Relaxed structures: amorphous SiO2/HfO2 with an oxide layer of 75% Dy and 25% Mo

Each slab has the added oxide between SiO2 below and HfO2 above. Learned potentials melted, quenched and relaxed it. DFT then relaxed only its middle, for up to 12 steps.

A slab (Dy6Hf24Mo2O111Si24), relaxed in r2SCAN:
167
Lattice="10.5 0 0 0 10.5 0 0 0 30" pbc="T T F"
O 3.78 10.468 5.421
O 1.109 0.936 5.5
O 9.047 0.356 5.711
O 6.567 9.819 5.68
O 8.426 7.992 5.838
Si 2.573 0.771 6.181
Si 8.095 9.594 6.212
Si 10.237 1.318 6.335
O 10.096 2.97 6.345
O 6.473 6.124 6.337
Si 5.128 10.182 6.345
O 3.135 2.263 6.519
O 8.878 5.301 6.584
Si 7.968 6.648 6.694
O 5.051 3.951 6.864
O 5.435 1.147 7.027
O 4.681 8.892 7.23
Si 4.541 2.48 7.315
Si 9.962 4.317 7.307
Si 5.628 5.337 7.488
O 0.673 5.413 7.587
O 2.347 10.496 7.616
O 8.275 9.634 7.825
O 10.433 0.871 7.89
O 2.32 7.533 8.005
O 4.578 6.407 8.095
Si 3.906 7.888 8.244
O 7.896 7.128 8.263
Si 0.96 6.769 8.481
O 10.276 7.886 8.468
Si 1.273 0.52 8.721
O 6.603 4.826 8.686
O 9.624 3.639 8.754
Si 8.754 8.41 8.777
O 4.354 2.448 8.922
O 7.324 2.373 9.268
Si 7.899 3.905 9.306
O 1.861 1.877 9.411
O 4.415 8.534 9.667
Si 3.351 1.909 10.05
O 1.131 6.21 9.966
O 0.765 10.098 9.966
O 6.269 0.132 10.238
O 8.429 8.559 10.331
O 3.623 0.333 10.448
O 8.935 0.816 10.549
Si 7.383 1.299 10.479
Si 4.899 9.796 10.566
O 8.02 4.382 10.853
Si 10.282 0.179 11.148
O 3.573 2.682 11.412
Si 1.664 6.24 11.485
O 2.863 5.166 11.627
O 7.14 2.146 11.886
O 2.142 7.709 11.874
Si 8.628 8.506 11.96
O 0.797 1.091 12.055
O 4.79 9.378 12.118
Si 8.107 3.523 12.239
O 9.92 9.498 12.16
O 9.646 3.067 12.377
O 0.447 5.74 12.439
Si 3.114 3.836 12.501
O 7.304 9.213 12.606
O 8.924 7.146 12.672
Dy 2.543 9.546 12.652
Si 0.426 2.37 13.059
O 1.717 3.284 13.119
O 4.269 3.925 13.559
O 7.468 4.06 13.599
Mo 5.937 8.648 13.811
O 6.088 6.978 13.877
Dy 5.793 2.572 14.021
Mo 10.355 6.579 14.023
O 0.434 8.235 14.306
O 4.078 8.924 14.364
O 0.027 1.817 14.498
O 2.215 10.496 14.621
O 7.875 1.429 14.872
O 1.15 5.692 14.897
O 4.839 0.821 15.03
O 9.008 6.104 15.057
O 6.601 9.236 15.306
Si 3.669 10.247 15.314
Si 9.314 1.688 15.565
Dy 7.554 4.642 15.951
O 6.109 3.052 16.092
Dy 0.919 9.386 16.22
O 9.198 3.135 16.383
O 9.656 0.334 16.454
Dy 6.596 0.821 16.572
O 3.502 6.943 16.567
O 2.759 4.013 16.762
Hf 1.958 5.725 16.802
O 3.395 9.886 16.838
O 0.385 7.331 17.056
O 8.325 5.275 17.965
O 8.032 1.617 18.223
Dy 4.128 3.403 18.245
O 5.618 5.371 18.171
O 5.447 1.432 18.337
O 0.36 5.002 18.291
Hf 4.444 7.101 18.29
O 5.683 8.855 18.316
O 0.704 9.584 18.317
O 2.914 1.521 18.424
O 8.581 8.706 18.39
O 0.124 1.818 18.517
Hf 9.421 3.425 18.543
Hf 9.542 6.879 18.485
Hf 9.417 0.098 18.714
O 2.882 5.859 18.846
Hf 4.027 10.393 18.873
O 3.186 8.463 19.16
Hf 6.714 1.736 19.927
Hf 1.589 1.764 19.919
O 7.936 3.516 19.908
Hf 6.728 5.234 19.868
Hf 6.935 8.674 19.916
O 2.668 3.482 20.029
Hf 1.49 5.056 20.007
O 8.003 6.87 20.027
Hf 1.476 8.93 20.009
O 7.901 10.49 20.138
O 0.365 7.047 20.165
O 5.459 3.49 20.326
O 5.437 6.987 20.329
O 2.646 0.051 20.399
O 0.084 3.533 20.394
O 5.387 10.494 20.44
O 0.067 0.024 20.463
O 1.288 1.755 22.053
O 6.541 1.756 22.059
O 1.292 5.251 22.052
O 6.541 5.257 22.06
O 1.29 8.753 22.053
O 6.544 8.752 22.058
O 9.261 1.756 22.247
O 9.264 5.259 22.246
O 9.265 8.756 22.247
O 4.016 1.758 22.255
O 4.014 5.259 22.254
O 4.013 8.76 22.255
Hf 5.13 0.008 22.547
Hf 10.379 0.008 22.535
Hf 5.13 3.51 22.544
Hf 10.378 3.507 22.533
Hf 5.128 7.01 22.546
Hf 10.38 7.007 22.534
Hf 2.542 1.757 23.64
Hf 7.795 1.755 23.641
Hf 2.542 5.255 23.64
Hf 7.797 5.257 23.641
Hf 2.54 8.756 23.641
Hf 7.798 8.754 23.641
O 1.249 0.007 24.008
O 6.503 0.006 24.016
O 1.249 3.508 24.008
O 6.502 3.51 24.016
O 1.248 7.007 24.008
O 6.502 7.012 24.015
O 3.689 0.008 24.07
O 8.945 0.006 24.063
O 3.69 3.507 24.068
O 8.943 3.507 24.06
O 3.688 7.008 24.069
O 8.945 7.005 24.064

A slab (Dy6Hf24Mo2O111Si24), relaxed in r2SCAN:
167
Lattice="10.5 0 0 0 10.5 0 0 0 30" pbc="T T F"
O 0.8 4.905 5.406
O 2.121 7.28 5.39
O 3.674 9.359 5.695
O 4.831 1.484 5.799
O 0.813 2.128 5.751
O 10.127 7.461 5.761
O 3.021 3.514 5.866
Si 0.868 6.426 5.973
O 6.137 9.443 6.03
Si 1.425 3.586 6.154
O 0.05 10.174 6.164
Si 4.831 10.38 6.273
Si 3.241 7.932 6.361
O 5.405 4.219 6.539
O 4.287 6.705 6.546
Si 4.372 2.923 6.555
Si 9.913 8.779 6.714
O 6.742 6.724 6.782
Si 0.687 0.964 6.901
O 8.355 8.876 6.944
Si 6.857 8.357 7.026
Si 5.452 5.758 7.153
O 2.126 0.716 7.643
O 1.055 6.288 7.592
O 1.073 3.748 7.729
O 2.691 8.242 7.879
O 4.603 10.493 7.866
O 10.264 1.556 8.125
O 4.023 2.496 8.098
O 0.096 8.623 8.176
Si 3.498 0.993 8.496
Si 1.317 7.613 8.482
O 6.269 8.581 8.512
O 5.309 5.519 8.759
Si 0.381 2.865 8.884
O 9.783 3.79 9.629
O 7.606 5.127 9.573
O 1.451 7.244 10.048
O 3.638 0.673 10.056
O 1.454 2.567 10.086
Si 6.116 5.429 10.082
Si 6.559 8.415 10.09
Si 8.716 4.507 10.584
O 8.099 8.29 10.604
O 5.958 6.973 10.664
O 2.489 4.917 10.847
O 5.679 9.503 10.934
O 5.939 1.65 11.02
Si 4.864 0.444 11.111
O 5.582 4.319 11.087
Si 2.202 6.479 11.289
Si 1.886 3.494 11.366
O 9.154 5.872 11.376
O 7.96 3.417 11.527
O 3.533 7.258 11.694
Si 6.374 3.039 11.804
Si 8.603 7.34 11.878
O 2.997 2.701 12.271
O 0.621 3.87 12.336
O 4.07 0.292 12.503
O 1.299 6.38 12.645
Hf 5.176 7.424 12.781
O 9.755 8.047 12.753
O 7.327 7.179 12.888
O 9.146 0.846 13.057
O 1.495 0.752 13.244
Si 3.021 1.324 13.212
O 5.973 2.995 13.313
Si 0.796 5.042 13.498
O 5.285 5.796 13.704
Mo 10.346 0.846 14.222
O 9.894 5.613 14.153
O 4.726 8.479 14.373
Dy 4.391 3.916 14.491
O 2.034 4.64 14.475
O 3.619 1.724 14.637
Mo 10.322 7.754 14.582
O 0.331 9.458 14.713
O 0.112 2.505 14.79
Dy 7.435 5.766 14.763
O 8.842 7.786 15.527
O 1.034 7.06 15.622
O 6.233 4.321 15.71
Si 4.827 7.862 15.879
O 9.361 0.707 15.966
O 6.392 7.339 16.061
O 3.806 6.702 16.232
O 6.228 1.453 16.52
Dy 2.25 5.327 16.615
Dy 3.893 0.811 16.694
O 1.755 1.112 16.671
O 3.875 3.774 16.785
Hf 0.153 2.007 16.901
O 4.61 9.109 16.931
O 8.466 5.727 17.045
O 8.343 3.1 17.096
O 0.235 4.101 17.09
Hf 5.97 3.314 17.358
Hf 7.783 0.922 17.628
Si 9.196 4.391 17.582
Hf 7.813 7.661 17.553
O 8.428 9.513 17.887
O 4.533 2.07 18.394
O 9.742 1.301 18.675
O 3.004 10.161 18.726
O 6.12 10.375 18.807
O 5.564 4.636 18.909
O 2.472 5.319 18.86
O 6.246 7.503 18.864
Hf 4.673 9.019 19.02
O 7.094 2.229 19.119
O 9.379 4.42 19.217
O 8.937 7.44 19.228
Hf 3.629 3.602 19.351
O 1.851 2.49 19.537
Dy 9.533 9.545 19.916
Hf 5.783 6.06 20.228
O 4.054 7.43 20.156
Hf 2.678 0.768 20.323
Hf 6.02 1.128 20.378
Dy 10.334 2.623 20.372
Hf 9.585 6.058 20.448
O 0.678 7.455 20.404
Hf 2.344 6.408 20.512
O 0.757 0.228 20.838
O 4.19 2.179 20.788
O 4.427 10.152 20.834
O 7.781 0.003 20.886
O 0.746 4.876 20.928
O 4.086 5.007 20.91
O 7.648 5.574 20.912
O 2.497 3.461 22.494
O 5.994 3.463 22.496
O 9.496 3.457 22.498
O 2.496 8.709 22.51
O 5.994 8.71 22.51
O 9.495 8.706 22.508
O 2.497 0.735 22.697
O 5.999 0.735 22.699
O 9.497 0.73 22.702
O 2.496 5.987 22.695
O 6.001 5.987 22.7
O 9.498 5.985 22.695
Hf 0.747 4.872 22.98
Hf 4.247 4.875 22.98
Hf 7.749 4.873 22.983
Hf 0.748 10.121 22.993
Hf 4.247 10.122 22.993
Hf 7.745 10.12 22.995
Hf 2.498 2.211 24.079
Hf 5.997 2.211 24.08
Hf 9.498 2.206 24.082
Hf 2.497 7.454 24.089
Hf 5.999 7.456 24.091
Hf 9.498 7.453 24.089
O 0.748 1.063 24.512
O 4.247 1.064 24.51
O 7.747 1.062 24.515
O 0.75 3.501 24.451
O 4.243 3.503 24.451
O 7.743 3.5 24.453
O 0.746 6.307 24.511
O 4.247 6.308 24.509
O 7.752 6.307 24.513
O 0.747 8.748 24.465
O 4.246 8.748 24.465
O 7.742 8.747 24.466

A slab (Dy6Hf24Mo2O111Si24), relaxed in r2SCAN:
167
Lattice="10.5 0 0 0 10.5 0 0 0 30" pbc="T T F"
O 8.537 1.519 5.475
O 7.627 9.33 5.511
O 7.318 6.586 5.577
O 8.149 4.062 5.75
O 9.685 7.836 5.707
O 0.241 3.421 5.817
O 1.026 5.926 5.981
Si 9.214 2.897 6.134
O 5.529 4.662 6.122
Si 8.112 7.9 6.141
Si 7.677 0.293 6.205
Si 7.079 5.138 6.311
O 2.837 4.144 6.369
O 6.146 0.677 6.639
Si 1.261 4.443 6.619
Si 0.442 7.311 6.56
O 1.574 8.473 6.825
Si 4.309 4.074 7.047
O 4.557 2.524 7.36
O 8.451 0.153 7.623
O 9.367 2.627 7.732
O 7.882 7.853 7.762
O 7.405 5.312 7.903
Si 5.653 1.527 7.958
O 10.353 6.924 8.01
O 3.285 7.091 8.123
O 0.984 4.418 8.238
Si 2.449 8.462 8.209
Si 8.473 1.536 8.492
O 4.376 4.827 8.482
O 7.002 2.208 8.561
O 3.362 9.729 8.557
Si 7.291 6.694 8.751
O 5.745 7.101 8.899
Si 4.351 6.326 9.058
O 5.204 0.741 9.261
Si 0.17 7.529 9.513
O 1.468 8.477 9.486
O 9.078 0.85 9.833
Si 0.807 4.528 9.864
Si 3.965 10.441 9.858
O 0.837 6.181 10.24
O 7.982 6.46 10.16
O 9.65 8.588 10.25
O 7.2 9.379 10.337
O 2.919 1.038 10.433
O 1.983 3.618 10.588
O 3.843 6.326 10.567
Si 8.729 9.925 10.574
O 9.941 4.197 10.714
O 4.569 9.326 10.889
Si 2.922 2.432 11.279
O 4.435 2.953 11.439
O 6.343 4.715 11.358
Si 7.182 6.088 11.543
Si 6.069 8.995 11.462
O 6.317 7.431 11.928
O 6.869 2.099 12.058
O 8.745 10.482 12.108
Si 5.832 3.377 12.169
Dy 2.548 6.522 12.204
Si 9.688 4.725 12.277
O 8.42 5.718 12.507
O 2.337 1.949 12.716
O 6.293 10.03 12.697
Si 7.431 0.725 12.785
O 0.493 5.602 12.805
O 9.713 3.498 13.313
O 2.918 4.795 13.465
O 5.613 3.811 13.703
O 3.017 7.934 13.725
O 7.736 0.985 14.328
Si 2.325 1.626 14.309
Hf 1.038 4.323 14.363
O 2.088 0.036 14.703
O 0.991 2.385 14.832
Hf 4.153 4.25 14.997
O 3.572 2.317 15.069
Si 3.765 8.277 15.119
O 4.762 6.926 15.325
O 4.691 9.573 15.297
Dy 9.2 2.525 15.403
O 7.28 5.567 15.555
O 10.131 4.651 15.729
O 2.311 4.966 15.933
O 10.328 0.583 16.031
Dy 6.59 10.303 16.012
O 10.458 8.448 16.073
Mo 1.04 9.886 16.131
O 2.604 8.282 16.356
Mo 6.156 6.388 16.516
O 6.937 8.105 16.486
Dy 0.641 6.407 16.633
O 7.91 1.512 16.746
O 5.034 4.775 16.711
O 1.656 10.298 17.792
O 1.813 2.855 18.335
O 7.005 6.204 18.26
O 4.532 6.83 18.27
O 6.844 10.147 18.263
O 9.577 3.074 18.449
Dy 3.137 4.657 18.375
O 9.694 6.366 18.36
O 1.857 6.56 18.369
O 4.391 2.753 18.472
Dy 8.215 8.291 18.532
O 4.133 10.04 18.488
O 9.448 10.119 18.527
O 7.089 3.137 18.604
Hf 3.125 8.247 18.591
Hf 8.182 1.302 18.739
Hf 3.046 1.307 18.837
Hf 8.31 4.692 18.958
Hf 0.484 2.997 19.932
O 1.538 8.462 19.878
Hf 5.667 3.045 20.02
Hf 0.485 6.52 20.013
Hf 5.634 6.51 20.021
Hf 5.617 10.011 19.964
O 1.516 4.754 20.084
O 6.725 8.251 20.083
Hf 0.212 10.028 20.056
O 1.534 1.129 20.166
O 6.741 1.226 20.226
O 4.318 4.808 20.32
O 6.859 4.862 20.38
O 4.197 8.219 20.419
O 9.559 8.21 20.448
O 4.228 1.248 20.494
O 9.505 1.323 20.465
O 9.556 4.797 20.501
O 0.16 3.012 22.131
O 5.407 3.017 22.11
O 0.158 6.517 22.133
O 5.405 6.521 22.112
O 0.16 10.019 22.132
O 5.405 10.028 22.108
O 2.878 3.019 22.314
O 8.132 3.014 22.318
O 2.876 6.521 22.31
O 8.133 6.518 22.32
O 2.876 10.02 22.312
O 8.132 10.017 22.316
Hf 3.995 1.27 22.593
Hf 9.25 1.266 22.613
Hf 3.994 4.771 22.593
Hf 9.247 4.766 22.615
Hf 3.993 8.272 22.591
Hf 9.248 8.268 22.615
Hf 1.414 3.017 23.712
Hf 6.655 3.015 23.699
Hf 1.415 6.518 23.713
Hf 6.656 6.519 23.7
Hf 1.414 10.018 23.713
Hf 6.656 10.019 23.697
O 0.119 1.27 24.09
O 2.564 1.267 24.13
O 5.363 1.275 24.069
O 7.805 1.265 24.131
O 0.118 4.768 24.089
O 2.562 4.77 24.128
O 5.362 4.772 24.067
O 7.802 4.765 24.131
O 0.119 8.27 24.09
O 2.563 8.268 24.129
O 5.363 8.277 24.062
O 7.803 8.269 24.133

A slab (Dy6Hf24Mo2O111Si24), relaxed in r2SCAN:
167
Lattice="10.5 0 0 0 10.5 0 0 0 29" pbc="T T F"
O 0.289 7.352 5.07
O 8.168 8.371 5.068
O 7.539 0.433 5.228
O 5.524 9.154 5.199
O 8.546 5.795 5.277
O 2.95 8.216 5.274
O 7.878 3.098 5.604
Si 9.219 7.242 5.603
Si 7.068 9.426 5.67
O 3.415 0.221 5.93
Si 4.06 9.236 5.929
O 9.895 1.526 5.997
O 10.325 4.081 5.975
Si 1.636 7.568 5.996
Si 8.265 1.59 6.105
O 1.94 2.366 6.123
Si 8.732 4.411 6.096
Si 0.412 2.685 6.54
O 2.099 6.208 6.769
Si 2.875 1.327 6.974
O 9.375 7.399 7.22
O 1.203 8.597 7.186
O 7.112 9.356 7.302
O 4.313 8.902 7.48
O 4.19 2.051 7.62
O 8.316 4.594 7.64
O 7.849 1.303 7.684
O 9.588 9.929 7.934
Si 10.303 8.498 7.983
O 1.874 0.763 8.164
O 0.317 2.795 8.168
O 5.764 4.244 8.169
O 3.12 4.274 8.194
Si 2.657 5.803 8.243
Si 8.041 10.284 8.269
Si 4.426 3.384 8.522
O 3.954 6.67 8.699
Si 7.252 4.135 8.835
Si 4.288 8.23 8.928
Si 1.036 1.761 9.173
O 1.484 5.932 9.352
O 0.012 8.094 9.523
O 7.116 2.679 9.631
O 5.643 8.33 9.797
O 3.111 8.948 9.785
O 7.661 9.98 9.796
O 10.497 0.901 10.041
O 7.58 5.188 10.019
O 4.585 3.023 10.081
O 1.892 2.643 10.266
Si 0.637 6.857 10.367
Si 6.941 8.8 10.641
Si 5.904 2.265 10.68
O 5.217 0.718 10.879
O 9.926 6.029 11.024
O 7.864 7.56 10.995
Si 8.313 6.019 11.187
Si 2.53 8.897 11.285
O 1.661 7.534 11.46
Si 0.222 0.51 11.608
O 1.61 10.136 11.665
Si 1.719 2.965 11.849
O 6.342 2.704 12.116
O 6.488 9.383 12.126
Si 5.103 10.271 12.195
O 9.435 10.346 12.193
O 1.158 4.458 12.298
O 3.898 9.059 12.26
O 0.663 1.874 12.405
O 7.896 5.448 12.639
O 3.089 3.167 12.712
O 3.229 6.238 13.19
O 4.95 0.499 13.61
Dy 5.028 2.865 13.747
Mo 2.245 4.923 13.781
Dy 8.429 10.219 14.027
Si 7.307 5.389 14.154
O 6.285 6.626 14.411
Dy 4.473 7.761 14.429
O 9.103 8.223 14.493
O 6.639 4.019 14.622
O 0.993 5.789 14.725
O 10.389 0.182 15.028
O 7.24 1.343 15.042
O 1.462 3.013 15.007
O 3.592 4.459 14.978
O 6.28 9.055 15.182
O 8.414 5.747 15.302
O 2.646 8.172 15.589
Hf 5.647 0.422 15.74
O 4.363 1.991 15.675
O 9.367 3.35 15.677
Dy 0.385 8.602 15.798
Hf 7.768 7.745 15.919
Hf 0.135 1.841 15.984
Hf 10.204 5.088 16.246
Hf 2.927 3.106 16.466
Dy 7.345 3.121 16.644
O 8.654 9.395 16.745
O 9.844 6.936 16.987
O 4.229 9.933 16.954
O 4.632 7.215 17.138
O 1.727 1.541 17.2
O 1.448 4.507 17.154
O 6.245 1.29 17.434
O 5.8 4.508 17.454
Mo 3.34 8.488 17.451
O 1.46 9.146 17.709
O 9.377 1.816 17.832
O 7.282 7.179 17.844
O 9.181 4.619 18.099
O 2.121 6.769 18.171
O 3.263 3.2 18.502
Hf 5.667 5.974 18.61
Dy 9 10.215 18.69
Hf 8.943 6.57 18.947
Hf 2.098 4.885 19.038
O 3.393 8.664 19.236
Hf 2.029 1.599 19.255
Hf 5.8 1.581 19.32
O 7.249 2.966 19.284
O 9.889 8.335 19.279
Hf 9.234 3.048 19.418
Hf 1.358 7.99 19.497
O 0.79 3.253 19.56
O 3.861 0.838 19.728
O 3.931 5.552 19.712
O 7.189 0.269 19.788
O 0.446 0.418 19.762
O 7.326 5.703 19.816
O 0.406 5.973 19.79
O 2.088 1.813 21.407
O 5.585 1.809 21.405
O 9.088 1.807 21.405
O 2.081 7.061 21.401
O 5.587 7.058 21.403
O 9.09 7.058 21.403
O 2.086 4.534 21.596
O 5.588 4.533 21.597
O 9.087 4.529 21.592
O 2.088 9.786 21.598
O 5.587 9.782 21.595
O 9.087 9.782 21.594
Hf 0.338 0.402 21.888
Hf 3.838 0.403 21.889
Hf 7.338 0.4 21.887
Hf 7.339 5.649 21.885
Hf 0.336 5.652 21.885
Hf 3.837 5.65 21.884
Hf 2.086 3.067 22.989
Hf 5.587 3.065 22.988
Hf 9.087 3.066 22.987
Hf 2.085 8.315 22.985
Hf 5.586 8.315 22.985
Hf 9.087 8.314 22.986
O 0.337 1.775 23.36
O 3.838 1.775 23.362
O 7.337 1.774 23.357
O 0.335 4.216 23.414
O 3.836 4.217 23.414
O 7.338 4.216 23.415
O 0.336 7.024 23.359
O 3.833 7.025 23.352
O 7.339 7.024 23.355
O 0.336 9.466 23.415
O 3.837 9.465 23.414
O 7.336 9.465 23.414

A slab (Dy6Hf24Mo2O111Si24), relaxed in r2SCAN:
167
Lattice="10.5 0 0 0 10.5 0 0 0 30" pbc="T T F"
O 8.62 4.161 5.408
O 5.714 4.137 5.601
O 0.747 5.16 5.566
O 2.702 7.331 5.694
O 5.277 7.773 5.88
O 3.892 2.138 6.028
O 7.341 6.293 6.017
Si 7.195 4.681 6.079
Si 10.064 4.243 6.228
O 3.81 9.864 6.205
O 3.202 4.806 6.316
Si 2.022 5.938 6.283
Si 3.845 8.242 6.448
Si 4.367 3.67 6.451
O 0.061 2.708 6.577
Si 6.628 7.547 6.734
O 7.486 8.92 6.666
O 9.301 0.423 6.846
Si 3.911 0.792 6.986
Si 8.727 9.537 7.497
O 7.202 4.192 7.616
O 9.757 8.275 7.58
Si 9.943 1.676 7.701
O 9.688 4.899 7.679
O 1.394 6.51 7.666
O 2.667 0.768 7.997
O 5.21 1.019 7.982
O 4.679 3.568 8.04
O 3.847 7.892 8.052
O 6.277 7.185 8.301
Si 0.535 7.675 8.386
Si 8.517 4.153 8.536
O 1.433 8.998 8.63
O 8.979 2.593 8.653
O 0.371 0.977 8.833
O 8.257 10.079 8.948
Si 1.675 0.043 9.034
Si 5.148 2.332 8.969
Si 4.896 7.31 9.159
O 6.532 2.702 9.72
O 8.317 5.062 9.819
O 0.106 7.109 9.834
O 4.417 6.025 10.041
O 4.071 2.036 10.117
O 4.809 8.44 10.278
Si 8.017 10.344 10.524
O 2.066 0.069 10.624
O 6.435 10.223 10.806
O 8.266 1.332 11.081
Si 7.106 2.453 11.227
Si 0.565 6.646 11.306
Si 8.432 5.107 11.42
O 2.096 6.169 11.354
O 8.955 9.364 11.412
Si 3.675 5.735 11.5
Si 5.359 9.266 11.511
Si 4.188 2.614 11.623
O 3.742 4.13 11.645
O 9.979 5.509 11.77
O 7.964 3.642 11.865
O 7.303 6.168 11.912
Si 2.711 0.278 12.106
O 5.732 2.37 12.125
O 4.127 9.995 12.218
O 0.366 7.878 12.367
O 3.083 1.819 12.458
O 6.084 8.392 12.637
Si 9.577 8.773 12.773
O 4.317 6.236 12.888
Si 7.001 7.182 13.129
O 1.793 10.384 13.353
O 7.173 0.329 13.462
O 8.473 7.813 13.505
O 8.621 4.817 13.902
O 9.839 9.699 14.069
O 1.038 4.575 14.483
O 6.612 6.716 14.617
Dy 4.86 5.33 14.831
O 5.432 1.844 14.976
Mo 9.925 5.048 14.951
Mo 6.779 0.707 15.053
Hf 0.991 10.056 15.104
O 2.183 8.525 15.578
O 8.341 1.419 15.706
O 3.497 3.733 15.743
O 9.96 6.71 15.665
O 6.372 9.571 15.812
Dy 8.223 8.182 15.905
O 6.411 4.245 16.163
O 0.664 1.164 16.336
O 9.694 3.893 16.325
Dy 4.206 8.789 16.506
Dy 1.509 3.362 16.615
O 4.765 6.608 16.649
O 3.787 0.48 16.731
O 10.18 9.186 16.731
Hf 4.532 2.503 16.897
Hf 7.847 3.079 16.957
Dy 1.069 7.37 17.161
O 6.421 1.647 17.413
O 7.683 7.147 17.686
Hf 9.961 0.439 17.881
O 1.464 5.202 17.938
Hf 6.186 5.774 17.892
O 2.747 2.352 18.019
O 2.423 8.78 18.198
O 4.976 4.024 18.317
O 7.773 4.437 18.439
O 8.181 9.96 18.439
O 9.145 2.22 18.468
Hf 3.035 0.366 18.634
O 4.859 9.441 18.57
O 1.012 0.205 19.057
Hf 6.433 0.35 19.102
O 0.221 7.201 19.304
O 4.582 1.412 19.503
O 5.727 6.764 19.553
Hf 1.393 5.435 19.902
Dy 8.303 8.182 19.87
Hf 8.313 3.387 20.102
Hf 1.275 8.762 20.118
O 7.047 1.831 20.189
Hf 4.787 3.317 20.158
Hf 4.514 8.152 20.179
O 2.704 7.074 20.253
O 3.042 4.332 20.542
O 10.096 4.505 20.528
O 6.468 9.378 20.57
O 9.943 9.408 20.634
O 3.071 9.748 20.594
O 6.514 4.315 20.66
O 4.771 3.109 22.248
O 1.273 3.104 22.251
O 8.28 3.104 22.251
O 1.276 8.353 22.259
O 4.775 8.358 22.256
O 8.284 8.353 22.259
O 4.773 0.383 22.448
O 4.776 5.636 22.444
O 8.277 5.633 22.448
O 1.272 0.381 22.454
O 8.276 0.38 22.453
O 1.274 5.632 22.452
Hf 3.025 4.521 22.732
Hf 6.525 4.522 22.732
Hf 10.026 4.519 22.736
Hf 3.022 9.77 22.741
Hf 6.524 9.771 22.74
Hf 10.025 9.768 22.745
Hf 1.273 1.859 23.839
Hf 4.772 1.859 23.833
Hf 8.274 1.856 23.837
Hf 1.276 7.104 23.843
Hf 4.777 7.106 23.838
Hf 8.278 7.103 23.842
O 3.022 3.154 24.207
O 6.522 3.153 24.203
O 10.023 3.152 24.212
O 3.024 8.402 24.215
O 6.527 8.401 24.212
O 10.029 8.4 24.221
O 3.024 0.713 24.263
O 6.522 0.713 24.261
O 10.022 0.711 24.267
O 3.029 5.959 24.26
O 6.526 5.959 24.259
O 10.025 5.957 24.264
